Relaxed structures: Y0.5Bi0.5ScO3/NaTa0.25Nb0.75O3 on SrTiO3(001)

Each layer is strained to the substrate's lattice, and an alloy is one ordered cell. In a superlattice, the layers' middles were held while the interfaces relaxed.

A superlattice of the two layers (Bi6Na11Nb8O72Sc13Ta3Y7), relaxed in r2SCAN:
120
Lattice="5.524 0 0 0 5.524 0 0.0005 -0.0003 47.7314" pbc="T T T"
Sc 2.794 2.757 0.022
Ta 5.447 5.473 0.038
O 3.818 0.917 0.208
O 4.605 3.736 0.228
O 0.406 0.129 1.9
Na 5.517 2.567 2.05
O 2.342 2.923 1.996
Na 2.762 5.33 2.033
O 3.938 1.213 3.589
O 4.368 3.981 3.603
Nb 2.728 2.652 3.841
Nb 0.024 5.42 3.908
O 1.153 1.627 4.161
O 1.596 4.415 4.167
O 3.134 2.727 5.832
O 5.127 5.482 5.819
Na 2.76 0.085 5.861
Na 5.514 2.831 5.857
O 1.2 1.558 7.482
O 1.56 4.321 7.482
Ta 0 0 7.76
Nb 2.762 2.762 7.76
O 3.965 1.202 8.038
O 4.324 3.966 8.039
O 0.388 0.07 9.699
Na 5.498 2.638 9.703
O 2.375 2.831 9.7
Na 2.787 5.399 9.703
O 3.959 1.198 11.363
O 4.328 3.961 11.363
Nb 0 0 11.64
Nb 2.762 2.762 11.64
O 1.197 1.563 11.918
O 1.566 4.325 11.917
Na 2.738 0.125 13.577
O 3.15 2.693 13.58
Na 0.026 2.886 13.577
O 5.137 5.454 13.581
O 1.204 1.545 15.244
O 1.552 4.304 15.258
Ta 5.513 0.071 15.526
Nb 2.777 2.835 15.522
O 3.966 1.198 15.796
O 4.32 3.961 15.789
Na 0.043 2.704 17.356
Na 2.73 5.519 17.402
O 0.387 0.052 17.465
O 2.372 2.792 17.476
O 4.446 3.852 19.033
O 3.899 1.088 19.112
Nb 5.481 0.109 19.433
Nb 2.867 2.908 19.411
O 1.217 1.504 19.783
O 1.714 4.392 19.805
O 3.295 2.574 21.252
O 4.947 5.329 21.263
Na 0.088 3.016 21.42
Y 2.696 0.347 21.504
O 1.189 1.601 22.788
O 1.78 4.502 22.914
Sc 0.077 0.013 23.376
Sc 2.722 2.778 23.352
O 3.793 1.02 23.684
O 4.41 3.899 23.92
Y 2.883 5.248 25.317
O 0.702 0.135 25.384
Bi 5.444 2.58 25.351
O 2.145 3.043 25.381
O 3.805 1.051 26.87
O 4.437 3.865 26.859
Sc 0.009 0.01 27.406
Sc 2.771 2.761 27.414
O 1.72 4.459 27.934
O 1.126 1.642 27.978
O 3.392 2.48 29.449
Bi 0.094 2.995 29.442
O 4.831 5.365 29.447
Y 2.664 0.282 29.455
O 1.105 1.654 30.942
O 1.731 4.478 30.997
Sc 0.001 0 31.491
Sc 2.763 2.762 31.491
O 3.794 1.046 31.985
O 4.42 3.869 32.04
O 0.69 0.156 33.521
Bi 5.442 2.534 33.521
O 2.139 3.039 33.521
Y 2.855 5.238 33.521
O 4.42 3.869 35.002
O 3.794 1.046 35.057
Sc 0.001 0 35.551
Sc 2.763 2.762 35.551
O 1.731 4.478 36.045
O 1.105 1.654 36.1
Y 2.67 0.285 37.581
O 3.386 2.485 37.581
Bi 0.083 2.99 37.581
O 4.835 5.367 37.581
O 1.109 1.647 39.063
O 1.734 4.47 39.114
Sc 2.764 2.755 39.612
Sc 0.005 5.516 39.608
O 3.802 1.041 40.119
O 4.422 3.864 40.171
O 0.703 0.134 41.64
Bi 5.441 2.521 41.641
O 2.144 3.022 41.64
Y 2.873 5.221 41.655
O 4.433 3.843 43.135
O 3.817 1.016 43.203
Sc 0.042 5.494 43.645
Sc 2.755 2.734 43.669
O 1.141 1.596 44.23
O 1.752 4.454 44.152
Y 2.672 0.273 45.694
O 3.349 2.48 45.692
Bi 0.053 2.947 45.736
O 4.898 5.342 45.731
O 1.116 1.489 47.192
O 1.612 4.392 47.177
